Relaxed structures from a DFT study of a free-standing (110) film of 8 cation layers cut from polar orthorhombic (Pca21) Hf0.5Zr0.5O2; polar axis c, Hf and Zr in alternate planes, with 1 × (O replaced by 2 F) on each face per 37 Å² cell

They can include metastable forms, forms that only their symmetry keeps from distorting, and reference structures, such as a clean host or a free molecule. Many lattices were held, and may come from another functional. Learned potentials proposed many of the starting structures, and made any amorphous part.

A film (4 F, 8 Hf, 30 O and 8 Zr atoms), relaxed in r2SCAN+rVV10:
50
Lattice="5.0607 0 0 0 7.2744 0 0 0 30.4" pbc="T T F"
F 1.348 3.158 7.006
F 2.934 0.799 8.602
O 0.025 5.381 8.7
Zr 1.25 3.676 8.845
O 2.471 5.386 8.911
Hf 1.238 6.988 9.183
O 0.441 1.654 9.289
O 3.008 3.196 9.899
Hf 3.797 5.183 10.412
Zr 3.851 1.51 10.569
O 0.397 3.951 10.836
O 5.051 6.851 10.826
O 2.525 7.101 10.832
O 5.054 1.741 12.274
O 3.007 4.682 12.257
O 2.528 1.926 12.42
Zr 1.265 0.047 12.57
Hf 1.249 3.569 12.645
O 0.547 5.504 13.161
O 3.095 7.037 13.611
Hf 3.78 1.716 14.104
Zr 3.771 5.217 14.223
O 5.045 3.368 14.353
O 0.538 0.631 14.479
O 2.515 3.518 14.493
O 3.069 1.16 15.922
O 5.046 5.546 15.907
O 2.515 5.697 16.046
Zr 1.241 3.847 16.177
Hf 1.251 0.075 16.295
O 0.565 2.028 16.787
O 3.078 3.561 17.238
Zr 3.797 1.744 17.831
Hf 3.78 5.497 17.755
O 5.06 7.139 17.979
O 2.526 0.05 18.127
O 0.477 4.382 18.144
O 5.056 1.962 19.569
O 2.522 2.214 19.575
O 2.928 5.113 19.564
Zr 1.322 0.28 19.832
Hf 1.269 3.882 19.987
O 0.477 5.869 20.497
O 2.973 0.136 21.111
Hf 3.769 2.077 21.219
O 5.003 3.678 21.487
Zr 3.783 5.388 21.556
O 2.558 3.686 21.703
F 0.406 0.991 21.799
F 3.903 5.907 23.394
